Relaxed structures: Fm-3m RbI(100) on Fm-3m KI(100)

1 cell of RbI(100) on 1 of KI(100), with [01-1] along [011]; the film is strained by −4.1% and −4.1% in the plane and +0.2% along its normal. The learned potential PET-MAD placed the film on the substrate, for up to three pairs of terminations. DFT then relaxed up to 6 Å on each side of the interface, with the rest of the substrate held and the rest of the film rigid, and the same atoms of each slab alone.

The interface (11 I, 6 K and 5 Rb atoms), relaxed in r2SCAN+rVV10:
22
Lattice="4.9589 0 0 0 4.9589 0 0 0 50.4" pbc="T T F"
I 0.001 0.001 7.289
K 2.482 2.482 7.323
K 0.012 0.009 10.795
I 2.476 2.48 10.811
I 0 0 14.309
K 2.479 2.479 14.309
K 0 0 17.815
I 2.479 2.479 17.815
I 0.014 0.01 21.317
K 2.494 2.486 21.308
K 0.025 0.016 24.829
I 2.51 2.494 24.792
I 0.039 0.014 28.369
Rb 2.517 2.492 28.44
Rb 0.096 0.044 32.084
I 2.576 2.526 32.091
I 0.106 0.037 35.754
Rb 2.586 2.516 35.754
Rb 0.113 0.048 39.43
I 2.592 2.529 39.42
I 0.104 0.052 43.111
Rb 2.585 2.529 43.079

The strained slab of Fm-3m RbI(100) alone (5 I and 5 Rb atoms), relaxed in r2SCAN+rVV10:
10
Lattice="4.9589 0 0 0 4.9589 0 0 0 28" pbc="T T F"
I 0.146 0.093 6.643
Rb 2.627 2.571 6.676
Rb 0.128 0.059 10.328
I 2.603 2.539 10.331
I 0.106 0.037 14
Rb 2.586 2.516 14
Rb 0.113 0.048 17.676
I 2.592 2.529 17.666
Rb 2.585 2.529 21.325
I 0.104 0.052 21.357
